Relaxed crystal structures

Ti5PdSb2 (I4/mcm), relaxed in PBE:
{"group": "I4/mcm", "cell": {"a": 10.508, "c": 5.216}, "sites": [["Ti", "4b", 0, 0.5, 0.25], ["Ti", "16k", 0.0756, 0.2176, 0], ["Pd", "4a", 0, 0, 0.25], ["Sb", "8h", 0.1634, 0.6634, 0]]}

ScTi4PdBi2 (I4/mcm), relaxed in PBE:
{"group": "I4/mcm", "cell": {"a": 10.847, "c": 5.374}, "sites": [["Sc", "4b", 0, 0.5, 0.25], ["Ti", "16k", 0.0707, 0.2093, 0], ["Pd", "4a", 0, 0, 0.25], ["Bi", "8h", 0.1683, 0.6683, 0]]}

Ti5PtBi2 (I4/mcm), relaxed in PBE:
{"group": "I4/mcm", "cell": {"a": 10.725, "c": 5.292}, "sites": [["Ti", "4b", 0, 0.5, 0.25], ["Ti", "16k", 0.072, 0.2115, 0], ["Pt", "4a", 0, 0, 0.25], ["Bi", "8h", 0.1647, 0.6647, 0]]}
